Relaxed structures from a DFT study of one CO molecule in hydrogenated amorphous silicon carbonitride (SiCN:H) with 39% H (modelled as Si36N22C28H54)

They can include metastable forms, forms that only their symmetry keeps from distorting, and reference structures, such as a clean host or a free molecule. Many lattices were held, and may come from another functional. Learned potentials proposed many of the starting structures, and made any amorphous part.

A cell of the film with one added CO (29 C, 54 H, 22 N, 1 O and 36 Si atoms), relaxed in r2SCAN+rVV10:
142
Lattice="11.2074 -0.1609 0 -0.1613 11.5685 -0.4409 -0.002 -0.445 11.0987" pbc="T T T"
C 0.986 8.01 -0.196
C 5.537 8.331 -0.246
Si 3.721 2.129 -0.009
H 0.111 8.586 0.138
N 3.325 3.813 0.234
N 8.117 6.798 0.199
N 6.535 10.939 0.247
C 5.613 2.369 0.36
O 0.021 4.884 0.446
Si 4.634 6.846 0.417
Si 7.427 5.248 0.562
H 6.27 0.282 0.746
N 5.681 5.449 0.715
H 1.501 7.581 0.657
H 10.064 10.608 0.703
N 9.056 10.543 0.819
Si 2.861 11.02 0.853
H 8.538 7.282 0.989
Si 5.795 9.63 1.014
Si 4.858 3.976 1.09
N 3.186 1.184 1.339
H 5.883 1.79 1.253
H 0.636 11.241 1.427
H 2.991 8.075 1.741
N 4.292 10.222 1.673
H 0.353 2.187 1.921
C 3.654 7.232 1.935
N 7.059 9.083 2.046
C 1.423 10.721 1.981
H 1.137 9.665 2.075
C 8.059 4.646 2.216
H 3.041 6.355 2.172
H 9.152 4.587 2.258
H 7.669 3.638 2.425
Si 8.562 9.859 2.369
H 0.449 4.713 2.572
H 6.897 8.235 2.585
H 10.449 10.971 2.618
H 9.518 8.758 2.686
C 4.254 3.613 2.79
H 4.252 7.491 2.806
Si 3.481 1.914 2.948
H 3.522 4.393 3.029
H 7.714 5.3 3.027
H 5.754 1.238 3.326
Si 4.477 10.716 3.343
Si 0.463 2.51 3.37
N 0.497 4.227 3.46
H 5.029 3.653 3.556
C 4.804 0.955 3.798
H 1.283 7.203 3.777
H 5.792 7.436 3.86
N 8.488 10.828 3.919
H 9.418 2.122 4.015
C 2.001 1.73 4.111
Si 1.767 -0.187 4.176
H 3.875 6.096 4.158
N 10.305 1.675 4.252
N 5.827 10.071 4.303
N 2.99 10.507 4.259
Si 10.234 -0.057 4.362
H 7.193 1.901 4.687
C 1.349 6.811 4.803
N 0.244 11.121 4.843
H 5.179 4.696 4.937
Si 0.564 5.103 4.942
H 9.434 5.734 4.999
Si 5.752 8.448 4.954
Si 7.136 11.068 5.023
Si 3.169 6.777 5.24
H 8.204 8.192 5.308
H 0.788 7.513 5.436
Si 5.023 1.272 5.614
C 6.882 1.353 5.587
C 10.063 5.126 5.662
H 9.597 4.14 5.758
C 4.053 8.368 5.783
Si 2.242 2.529 5.857
C 7.338 7.943 5.938
Si 3.425 10.164 5.89
N 1.572 4.143 5.976
H 7.336 4.558 6.05
H 7.283 6.85 6.032
C 4.056 2.644 6.444
Si 4.909 4.376 6.356
H 9.55 1.903 6.573
N 4.703 -0.097 6.718
H 10.062 5.596 6.652
H 0.206 2.156 6.898
C 6.739 4.147 6.875
C 3.701 5.798 6.853
C 7.316 10.647 6.915
Si 0.763 -0.138 6.993
C 1.159 1.663 7.137
Si 7.256 2.341 7.123
C 2.088 10.417 7.161
H 1.648 9.428 7.315
Si 2.089 5.006 7.395
Si 4.211 7.498 7.409
H 10.162 9.712 7.443
C 9.006 1.868 7.523
Si 7.209 8.854 7.567
C 10.356 10.775 7.65
H 1.119 6.109 7.659
H 7.005 4.734 7.762
Si 5.878 -0.177 8.011
N 5.693 8.12 8.042
Si 8.858 0.117 8.227
Si 4.477 2.276 8.274
H 9.543 2.478 8.26
C 6.171 1.59 8.458
H 0.725 8.804 8.733
H 10.798 10.782 8.662
Si 1.615 2.245 8.825
N 2.071 3.942 8.78
N 3.285 8.119 8.789
Si 2.988 11.025 8.768
N 4.683 3.855 8.957
C 4.799 10.584 8.981
H 6.959 6.222 9.165
H 9.143 8.571 9.239
C 3.166 1.315 9.348
H 5.604 4.091 9.312
C 8.067 8.801 9.33
H 8.031 4.039 9.387
Si 4.827 8.775 9.377
H 3.285 6.611 9.66
Si 1.857 8.635 9.67
H 0.497 2.039 9.793
Si 3.328 4.316 9.912
C 8.384 0.441 10.063
Si 6.985 1.851 10.134
Si 7.224 7.305 10.147
H 5.18 -0.363 10.293
C 7.896 3.518 10.343
H 0.593 6.739 10.297
N 2.403 10.186 10.283
N 3.442 5.907 10.385
H 9.29 0.91 10.49
C 10.923 4.475 10.464
Si 8.023 10.37 10.528
H 8.922 3.236 10.623

A cell of the film with one added CO (29 C, 54 H, 22 N, 1 O and 36 Si atoms), relaxed in r2SCAN+rVV10:
142
Lattice="11.2074 -0.1609 0 -0.1613 11.5685 -0.4409 -0.002 -0.445 11.0987" pbc="T T T"
C 5.532 8.333 -0.24
C 1.037 7.972 -0.136
Si 3.703 2.127 -0.008
H 0.079 8.464 0.093
N 3.309 3.814 0.232
N 8.106 6.799 0.21
N 6.525 10.946 0.261
C 5.596 2.365 0.363
Si 4.64 6.841 0.419
Si 7.424 5.241 0.568
N 5.68 5.44 0.715
H 10.055 10.603 0.709
H 6.253 0.285 0.755
H 1.563 7.758 0.789
N 9.047 10.55 0.829
Si 2.847 11.01 0.857
H 8.535 7.279 0.998
Si 5.787 9.632 1.022
Si 4.845 3.974 1.087
N 3.173 1.176 1.34
H 5.861 1.79 1.259
H 0.626 11.235 1.436
N 4.281 10.217 1.68
H 3.053 8.085 1.817
H 0.345 2.149 1.914
C 3.693 7.217 1.957
C 1.411 10.713 1.989
N 7.052 9.086 2.054
H 1.122 9.658 2.083
C 8.065 4.639 2.217
H 3.067 6.348 2.189
H 9.16 4.59 2.253
H 7.687 3.626 2.422
Si 8.553 9.867 2.378
H 0.528 4.693 2.518
H 6.892 8.238 2.593
H 10.443 10.996 2.622
H 9.512 8.769 2.697
C 4.242 3.607 2.787
H 4.33 7.428 2.813
Si 3.475 1.905 2.948
H 3.509 4.385 3.034
H 7.717 5.286 3.032
H 5.75 1.23 3.333
Si 0.464 2.495 3.357
N 0.527 4.215 3.412
Si 4.469 10.711 3.351
H 5.02 3.646 3.551
H 1.349 7.191 3.719
C 4.797 0.95 3.803
H 5.812 7.437 3.879
N 8.482 10.841 3.926
H 9.42 2.145 4.027
C 1.996 1.721 4.111
Si 1.758 -0.193 4.182
H 3.927 6.092 4.166
N 10.305 1.693 4.26
N 5.824 10.074 4.311
N 2.982 10.502 4.267
Si 10.227 -0.042 4.369
H 7.182 1.904 4.698
H 9.435 5.599 4.746
C 1.387 6.807 4.749
N 0.234 11.125 4.85
H 5.186 4.669 4.935
Si 0.588 5.108 4.889
Si 5.76 8.453 4.967
Si 7.13 11.073 5.032
Si 3.196 6.776 5.229
H 8.213 8.202 5.327
H 0.815 7.518 5.361
C 10.066 5.177 5.539
Si 5.013 1.269 5.621
C 6.871 1.355 5.597
H 9.631 4.217 5.841
C 4.057 8.369 5.789
Si 2.232 2.526 5.855
Si 3.417 10.16 5.899
N 1.567 4.147 5.953
H 7.294 6.855 6.042
C 7.346 7.949 5.954
H 7.337 4.551 6.054
C 4.045 2.641 6.448
Si 4.91 4.366 6.356
H 10.014 5.86 6.392
H 9.539 1.902 6.58
N 4.693 -0.1 6.727
C 3.712 5.794 6.843
H 0.192 2.157 6.89
C 6.738 4.145 6.881
C 7.307 10.649 6.926
Si 0.753 -0.135 7
C 1.146 1.67 7.139
Si 7.247 2.338 7.135
C 2.074 10.411 7.168
H 1.628 9.424 7.325
Si 2.095 5.011 7.371
Si 4.212 7.494 7.412
C 8.996 1.865 7.532
H 10.159 9.712 7.46
H 1.147 6.138 7.602
Si 7.207 8.858 7.581
C 10.348 10.777 7.661
H 6.995 4.741 7.764
Si 5.866 -0.177 8.021
N 5.69 8.121 8.049
Si 8.849 0.117 8.238
Si 4.462 2.272 8.28
H 9.535 2.471 8.269
C 6.16 1.59 8.469
H 0.713 8.744 8.748
H 10.793 10.79 8.673
Si 1.593 2.266 8.828
N 2.059 3.962 8.767
C 9.951 5.915 8.838
N 3.282 8.11 8.792
Si 2.967 11.02 8.776
N 4.67 3.853 8.957
C 4.781 10.584 8.99
O 10.335 4.882 9.12
H 6.96 6.231 9.171
H 9.13 8.583 9.249
H 5.589 4.083 9.322
C 8.057 8.815 9.346
C 3.141 1.316 9.352
H 7.91 4.039 9.38
Si 4.819 8.774 9.382
H 3.299 6.61 9.661
Si 1.85 8.603 9.684
H 0.473 2.084 9.798
Si 3.313 4.32 9.908
C 8.376 0.444 10.074
Si 6.978 1.849 10.148
Si 7.22 7.314 10.156
H 5.163 -0.365 10.303
C 7.885 3.519 10.345
N 2.382 10.167 10.288
N 3.45 5.907 10.388
H 9.28 0.916 10.5
H 8.945 3.296 10.543
H 0.808 6.564 10.495
Si 8.012 10.377 10.541

A cell of the film with one added CO (29 C, 54 H, 22 N, 1 O and 36 Si atoms), relaxed in r2SCAN+rVV10:
142
Lattice="11.2074 -0.1609 0 -0.1613 11.5685 -0.4409 -0.002 -0.445 11.0987" pbc="T T T"
C 5.534 8.326 -0.259
C 0.99 7.939 -0.199
Si 3.71 2.118 -0.015
N 8.121 6.81 0.146
H 0.077 8.482 0.091
N 3.318 3.804 0.23
C 5.607 2.354 0.348
N 6.562 10.933 0.263
Si 4.638 6.836 0.407
Si 7.441 5.277 0.585
H 6.244 0.25 0.675
N 5.685 5.439 0.701
H 1.514 7.606 0.69
H 10.075 10.475 0.676
N 9.066 10.48 0.8
Si 2.855 10.999 0.846
H 8.548 7.313 0.92
Si 5.799 9.619 1.008
Si 4.859 3.966 1.078
H 5.859 1.767 1.241
N 3.177 1.166 1.331
H 0.627 11.183 1.422
O 8.894 2.142 1.589
H 3.008 8.07 1.749
N 4.296 10.213 1.663
C 3.667 7.223 1.931
H 0.307 2.121 1.976
N 7.055 9.06 2.047
C 1.424 10.684 1.978
H 1.161 9.623 2.081
H 3.054 6.346 2.168
C 8.113 1.729 2.306
C 8.047 4.948 2.325
H 9.11 4.697 2.398
Si 8.555 9.837 2.364
H 0.494 4.69 2.557
H 6.877 8.222 2.596
H 10.462 11.142 2.589
H 9.539 8.765 2.692
C 4.25 3.598 2.778
H 7.477 4.162 2.834
H 4.274 7.471 2.799
Si 3.477 1.897 2.941
H 7.874 5.869 2.9
H 3.519 4.381 3.018
H 5.753 1.227 3.324
Si 4.476 10.708 3.336
Si 0.45 2.493 3.407
H 5.02 3.635 3.549
N 0.471 4.214 3.453
H 1.298 7.179 3.749
Si 1.601 11.358 3.727
C 4.801 0.945 3.794
H 5.79 7.428 3.852
N 8.499 10.822 3.909
C 2.001 1.711 4.111
H 3.887 6.081 4.15
H 9.459 2.225 4.31
N 5.828 10.064 4.294
N 2.991 10.492 4.253
Si 10.236 -0.032 4.381
N 10.332 1.706 4.383
H 7.179 1.889 4.682
C 1.356 6.797 4.779
N 0.243 11.092 4.836
H 5.177 4.672 4.932
Si 0.563 5.095 4.934
Si 5.749 8.44 4.945
H 9.424 5.699 4.985
Si 7.136 11.063 5.011
Si 3.174 6.763 5.228
H 8.202 8.181 5.297
H 0.794 7.509 5.4
Si 5.019 1.259 5.61
C 6.878 1.344 5.586
C 10.07 5.136 5.669
H 9.613 4.155 5.836
C 4.051 8.355 5.773
Si 2.24 2.51 5.857
C 7.335 7.933 5.926
Si 3.423 10.151 5.885
N 1.571 4.128 5.964
H 7.332 4.549 6.047
H 7.279 6.839 6.021
C 4.052 2.629 6.443
Si 4.905 4.36 6.353
H 9.562 1.911 6.597
H 10.082 5.664 6.63
N 4.698 -0.109 6.718
C 3.699 5.784 6.843
H 0.202 2.135 6.885
C 6.735 4.136 6.873
C 7.309 10.638 6.9
Si 0.761 -0.156 6.986
C 1.154 1.647 7.136
Si 7.25 2.329 7.122
C 2.083 10.398 7.157
H 1.643 9.408 7.31
Si 2.086 4.993 7.384
Si 4.208 7.486 7.399
H 10.155 9.694 7.424
C 8.998 1.859 7.534
Si 7.204 8.849 7.549
H 1.119 6.102 7.633
C 10.349 10.757 7.634
H 6.999 4.722 7.76
Si 5.874 -0.184 8.009
N 5.686 8.121 8.03
Si 8.851 0.099 8.212
Si 4.469 2.262 8.274
H 9.52 2.458 8.29
C 6.17 1.585 8.463
H 10.786 10.761 8.649
H 0.714 8.766 8.728
Si 1.597 2.239 8.827
N 2.05 3.939 8.776
N 3.28 8.103 8.779
Si 2.975 11.006 8.766
N 4.666 3.843 8.951
C 4.792 10.577 8.982
H 6.929 6.215 9.13
H 9.137 8.546 9.211
C 3.151 1.301 9.346
H 5.584 4.083 9.312
C 8.064 8.789 9.302
H 7.951 4.076 9.435
Si 4.817 8.767 9.368
H 3.293 6.597 9.649
Si 1.845 8.593 9.666
H 0.48 2.042 9.796
Si 3.311 4.306 9.906
C 8.385 0.414 10.042
Si 7 1.845 10.138
Si 7.21 7.299 10.106
H 5.162 -0.364 10.291
N 2.391 10.151 10.279
H 9.299 0.881 10.449
C 7.918 3.52 10.384
N 3.448 5.896 10.378
H 0.663 6.6 10.352
Si 8.032 10.344 10.511
H 8.979 3.297 10.582

A cell of the film with one added CO (29 C, 54 H, 22 N, 1 O and 36 Si atoms), relaxed in r2SCAN+rVV10:
142
Lattice="11.2074 -0.1609 0 -0.1613 11.5685 -0.4409 -0.002 -0.445 11.0987" pbc="T T T"
C 1.02 7.995 -0.217
C 5.529 8.336 -0.247
Si 3.711 2.131 -0.008
H 0.11 8.537 0.079
N 3.3 3.815 0.243
N 8.08 6.808 0.235
N 6.527 10.946 0.239
C 5.605 2.383 0.358
Si 4.625 6.852 0.417
Si 7.405 5.242 0.574
N 5.66 5.451 0.718
H 1.558 7.674 0.667
H 10.058 10.628 0.71
H 6.272 0.293 0.757
N 9.05 10.567 0.825
Si 2.855 11.011 0.851
Si 5.793 9.638 1.012
Si 4.838 3.981 1.092
H 8.398 7.321 1.054
C 10.669 5.768 1.198
N 3.185 1.176 1.339
H 5.875 1.805 1.253
H 0.631 11.214 1.432
N 4.291 10.223 1.675
H 3.001 8.088 1.779
H 0.362 2.119 1.928
C 3.661 7.238 1.947
O 10.595 6.533 2.039
N 7.059 9.099 2.049
C 1.423 10.701 1.983
H 1.144 9.643 2.078
C 7.962 4.575 2.236
H 3.048 6.361 2.185
H 9.007 4.249 2.267
Si 8.558 9.884 2.375
H 7.344 3.701 2.489
H 0.908 4.606 2.573
H 6.881 8.275 2.619
H 10.454 11.026 2.617
H 9.521 8.804 2.704
C 4.239 3.607 2.793
H 4.276 7.479 2.811
Si 3.481 1.901 2.95
H 3.509 4.387 3.041
H 7.808 5.314 3.033
H 5.76 1.235 3.331
Si 4.48 10.714 3.346
Si 0.472 2.478 3.369
N 0.523 4.197 3.419
H 5.014 3.649 3.559
Si 1.606 11.366 3.738
C 4.809 0.953 3.802
H 1.31 7.2 3.759
H 5.812 7.444 3.864
N 8.487 10.857 3.924
H 9.427 2.147 4.03
C 2.007 1.707 4.117
H 3.913 6.096 4.162
N 10.311 1.702 4.278
N 5.834 10.077 4.308
N 2.995 10.497 4.261
Si 10.236 -0.035 4.373
H 7.192 1.91 4.696
C 1.375 6.793 4.777
N 0.241 11.121 4.848
H 5.184 4.68 4.936
Si 0.588 5.084 4.902
H 9.469 5.73 4.896
Si 5.763 8.454 4.961
Si 7.137 11.081 5.031
Si 3.188 6.774 5.236
H 8.217 8.206 5.316
H 0.8 7.481 5.413
Si 5.022 1.274 5.619
C 6.879 1.364 5.595
H 9.587 4.121 5.637
C 10.068 5.103 5.569
C 4.063 8.367 5.783
Si 2.241 2.522 5.862
C 7.351 7.953 5.945
Si 3.431 10.164 5.893
N 1.578 4.139 5.969
H 7.3 6.859 6.036
H 7.334 4.57 6.063
C 4.054 2.643 6.45
Si 4.907 4.372 6.356
H 9.547 1.917 6.579
H 10.043 5.559 6.565
N 4.706 -0.096 6.722
H 0.201 2.157 6.893
C 6.734 4.155 6.884
C 3.706 5.796 6.851
C 7.318 10.656 6.924
Si 0.762 -0.135 6.997
C 1.153 1.666 7.143
Si 7.253 2.349 7.131
C 2.089 10.42 7.159
H 1.648 9.431 7.31
Si 2.087 5.008 7.388
Si 4.222 7.496 7.407
C 9.003 1.878 7.53
H 10.158 9.718 7.455
H 1.118 6.117 7.632
Si 7.216 8.863 7.574
C 10.356 10.782 7.657
H 6.989 4.742 7.773
Si 5.877 -0.169 8.018
N 5.7 8.124 8.044
Si 8.859 0.128 8.233
Si 4.47 2.281 8.283
H 9.539 2.486 8.268
C 6.169 1.601 8.467
H 0.724 8.796 8.71
H 10.799 10.793 8.669
Si 1.597 2.259 8.834
N 2.047 3.957 8.782
N 3.29 8.12 8.777
Si 2.982 11.031 8.768
N 4.662 3.857 8.97
C 4.793 10.591 8.983
H 6.979 6.228 9.162
H 5.58 4.102 9.325
H 9.143 8.575 9.254
C 8.068 8.808 9.341
C 3.153 1.322 9.351
H 7.969 4.074 9.383
Si 4.825 8.782 9.373
Si 1.857 8.631 9.645
H 3.277 6.613 9.661
H 0.482 2.057 9.804
Si 3.301 4.322 9.919
C 8.386 0.453 10.069
Si 6.993 1.868 10.141
Si 7.215 7.309 10.152
H 5.176 -0.361 10.297
C 7.905 3.542 10.341
H 0.694 6.648 10.347
N 2.396 10.18 10.277
N 3.433 5.913 10.39
H 9.292 0.921 10.497
Si 8.021 10.383 10.532
H 8.959 3.322 10.583

A cell of the film with one added CO (29 C, 54 H, 22 N, 1 O and 36 Si atoms), relaxed in r2SCAN+rVV10:
142
Lattice="11.2074 -0.1609 0 -0.1613 11.5685 -0.4409 -0.002 -0.445 11.0987" pbc="T T T"
C 5.538 8.37 -0.28
C 1.037 8.002 -0.184
Si 3.707 2.164 -0.048
H 0.081 8.496 0.046
N 3.312 3.851 0.191
N 8.111 6.835 0.169
N 6.533 10.983 0.226
C 5.599 2.402 0.323
Si 4.645 6.878 0.38
Si 7.429 5.278 0.528
H 6.255 0.321 0.712
N 5.684 5.477 0.678
H 1.561 7.78 0.74
H 10.062 10.622 0.666
N 9.054 10.581 0.788
Si 2.852 11.045 0.817
Si 4.848 4.011 1.048
H 8.54 7.316 0.956
Si 5.793 9.668 0.983
H 5.865 1.826 1.219
N 3.176 1.211 1.299
H 0.628 11.25 1.394
N 4.287 10.254 1.64
H 3.053 8.123 1.77
H 0.337 2.179 1.881
C 3.695 7.256 1.916
C 1.419 10.74 1.949
N 7.058 9.12 2.015
H 1.141 9.683 2.049
H 9.165 4.626 2.212
C 8.07 4.673 2.176
H 3.072 6.387 2.151
Si 8.557 9.905 2.338
H 7.694 3.66 2.379
H 0.539 4.731 2.472
H 6.897 8.273 2.556
H 10.454 11.076 2.576
C 4.243 3.644 2.747
H 9.524 8.815 2.66
H 4.33 7.474 2.772
Si 3.478 1.941 2.908
H 3.507 4.42 2.99
H 7.722 5.318 2.993
H 5.755 1.269 3.293
Si 0.467 2.535 3.321
Si 4.474 10.75 3.311
N 0.54 4.254 3.368
H 5.019 3.686 3.512
H 1.36 7.234 3.677
C 4.802 0.988 3.763
H 5.82 7.476 3.838
N 8.488 10.884 3.882
H 9.429 2.211 4.026
Si 1.761 -0.158 4.141
C 1.999 1.757 4.069
H 3.941 6.131 4.125
N 10.312 1.746 4.24
N 2.987 10.54 4.227
Si 10.232 0.01 4.331
N 5.831 10.113 4.27
H 7.187 1.943 4.658
H 9.451 5.65 4.685
C 1.399 6.846 4.706
Si 0.598 5.148 4.844
N 0.236 11.163 4.809
H 5.193 4.704 4.894
Si 5.767 8.492 4.927
Si 7.136 11.113 4.991
Si 3.207 6.813 5.187
H 0.828 7.555 5.321
H 8.221 8.243 5.287
C 10.073 5.228 5.483
Si 5.018 1.307 5.58
C 6.876 1.394 5.557
C 4.065 8.408 5.748
Si 2.236 2.564 5.814
H 9.63 4.273 5.789
N 1.571 4.185 5.912
C 7.354 7.989 5.913
Si 3.422 10.198 5.858
H 7.342 4.589 6.015
H 7.303 6.894 6
Si 4.916 4.403 6.315
H 10.022 5.917 6.332
C 4.05 2.678 6.407
H 9.546 1.943 6.545
N 4.698 -0.062 6.686
H 0.197 2.194 6.848
C 6.743 4.183 6.842
C 3.719 5.831 6.801
C 7.313 10.688 6.885
Si 0.758 -0.097 6.959
C 1.151 1.707 7.098
Si 7.252 2.376 7.096
C 2.079 10.448 7.127
Si 2.102 5.049 7.329
H 1.633 9.461 7.283
Si 4.219 7.531 7.371
H 10.165 9.75 7.423
C 9 1.904 7.495
Si 7.213 8.896 7.541
H 1.155 6.178 7.561
C 10.354 10.816 7.622
H 6.999 4.78 7.724
Si 5.871 -0.14 7.981
N 5.696 8.158 8.009
Si 8.854 0.155 8.198
Si 4.466 2.309 8.239
H 9.536 2.509 8.235
C 6.164 1.628 8.43
H 10.8 10.831 8.634
N 2.064 4 8.725
H 0.719 8.781 8.704
Si 2.972 11.056 8.736
Si 1.597 2.304 8.788
C 9.952 5.954 8.767
N 3.288 8.146 8.751
N 4.674 3.889 8.917
O 10.313 4.905 9.02
C 4.786 10.621 8.95
H 6.965 6.268 9.13
H 9.136 8.62 9.208
C 3.145 1.353 9.312
H 5.593 4.119 9.282
H 7.909 4.076 9.341
Si 4.825 8.811 9.342
C 8.062 8.852 9.306
H 3.306 6.647 9.62
Si 1.855 8.638 9.641
H 0.478 2.12 9.757
Si 3.318 4.357 9.868
C 8.38 0.481 10.035
Si 6.982 1.885 10.108
Si 7.226 7.351 10.115
N 2.388 10.201 10.248
H 5.168 -0.327 10.263
C 7.888 3.556 10.305
N 3.456 5.944 10.348
H 0.805 6.598 10.439
H 9.283 0.953 10.462
H 8.949 3.336 10.5
Si 8.018 10.413 10.501

A cell of the film with one added CO (29 C, 54 H, 22 N, 1 O and 36 Si atoms), relaxed in r2SCAN+rVV10:
142
Lattice="11.2074 -0.1609 0 -0.1613 11.5685 -0.4409 -0.002 -0.445 11.0987" pbc="T T T"
C 5.533 8.371 -0.277
C 1.053 8.016 -0.162
Si 3.71 2.163 -0.049
H 0.092 8.502 0.064
N 3.312 3.849 0.192
N 8.101 6.84 0.19
N 6.527 10.983 0.219
C 5.604 2.405 0.32
Si 4.642 6.876 0.38
Si 7.427 5.277 0.53
H 6.256 0.323 0.713
N 5.683 5.475 0.675
H 10.059 10.651 0.672
H 1.583 7.819 0.764
N 9.052 10.591 0.791
Si 2.853 11.046 0.818
Si 4.849 4.01 1.046
H 8.522 7.319 0.982
Si 5.791 9.67 0.983
H 5.872 1.83 1.216
N 3.185 1.211 1.299
H 0.633 11.276 1.398
N 4.286 10.253 1.642
H 3.07 8.124 1.798
H 0.368 2.172 1.863
C 3.702 7.247 1.923
C 1.418 10.751 1.95
N 7.057 9.128 2.016
H 1.125 9.697 2.041
H 9.162 4.612 2.208
C 8.067 4.655 2.172
H 3.071 6.381 2.151
Si 8.56 9.905 2.34
H 7.695 3.637 2.361
H 0.556 4.719 2.456
H 6.897 8.28 2.555
H 10.447 11.01 2.585
C 4.253 3.64 2.748
H 9.513 8.802 2.657
H 4.348 7.443 2.776
Si 3.488 1.939 2.909
H 3.521 4.418 2.999
H 7.715 5.287 2.997
H 5.762 1.262 3.295
Si 0.483 2.524 3.304
Si 4.477 10.745 3.314
N 0.563 4.243 3.352
H 5.036 3.679 3.506
H 1.349 7.235 3.684
C 4.809 0.984 3.764
H 5.822 7.472 3.842
N 8.489 10.878 3.889
H 9.434 2.171 3.956
Si 1.768 -0.159 4.143
C 2.008 1.752 4.07
H 3.932 6.126 4.129
N 10.318 1.724 4.201
N 2.99 10.535 4.228
Si 10.236 -0.01 4.326
N 5.832 10.108 4.275
H 9.464 5.656 4.647
H 7.191 1.938 4.659
C 1.392 6.84 4.71
Si 0.599 5.135 4.83
N 0.242 11.16 4.809
H 5.189 4.705 4.895
Si 5.767 8.487 4.931
Si 7.137 11.109 4.995
Si 3.201 6.811 5.191
H 0.815 7.539 5.33
H 8.221 8.238 5.29
C 10.062 5.186 5.438
Si 5.02 1.304 5.581
C 6.879 1.391 5.559
H 9.614 4.212 5.663
Si 2.239 2.56 5.813
C 4.064 8.403 5.751
N 1.571 4.179 5.908
C 7.354 7.984 5.918
Si 3.424 10.195 5.861
H 7.341 4.591 6.017
H 7.303 6.89 6.005
Si 4.914 4.402 6.316
H 9.983 5.814 6.327
C 4.051 2.676 6.407
H 9.545 1.944 6.541
N 4.699 -0.064 6.688
H 0.2 2.191 6.847
C 6.741 4.184 6.842
C 3.714 5.829 6.804
C 7.314 10.686 6.889
Si 0.76 -0.1 6.96
C 1.153 1.703 7.097
Si 7.252 2.377 7.095
C 2.08 10.445 7.129
Si 2.096 5.044 7.327
H 1.635 9.458 7.286
Si 4.217 7.528 7.374
H 10.162 9.75 7.418
C 9.003 1.906 7.493
Si 7.213 8.892 7.544
H 1.143 6.164 7.561
C 10.354 10.814 7.621
H 6.996 4.779 7.726
Si 5.872 -0.141 7.983
N 5.696 8.155 8.012
Si 8.856 0.156 8.199
Si 4.467 2.308 8.239
H 9.543 2.512 8.232
C 6.166 1.627 8.429
O 9.851 6.139 8.605
H 10.8 10.825 8.632
N 2.059 3.996 8.725
H 0.717 8.775 8.712
Si 2.973 11.055 8.736
Si 1.597 2.299 8.788
N 3.287 8.145 8.753
N 4.67 3.888 8.917
C 4.786 10.62 8.95
H 6.962 6.265 9.147
H 9.138 8.623 9.217
C 3.147 1.351 9.311
H 5.588 4.122 9.282
H 7.919 4.084 9.334
C 10.265 5.311 9.267
Si 4.824 8.81 9.343
C 8.063 8.847 9.311
H 3.304 6.645 9.62
Si 1.857 8.639 9.647
H 0.479 2.111 9.757
Si 3.313 4.355 9.868
C 8.382 0.482 10.034
Si 6.985 1.888 10.105
Si 7.222 7.35 10.129
N 2.388 10.205 10.248
H 5.168 -0.329 10.263
C 7.893 3.562 10.299
N 3.453 5.942 10.348
H 9.286 0.953 10.463
H 8.953 3.339 10.501
H 0.832 6.598 10.485
Si 8.016 10.415 10.502
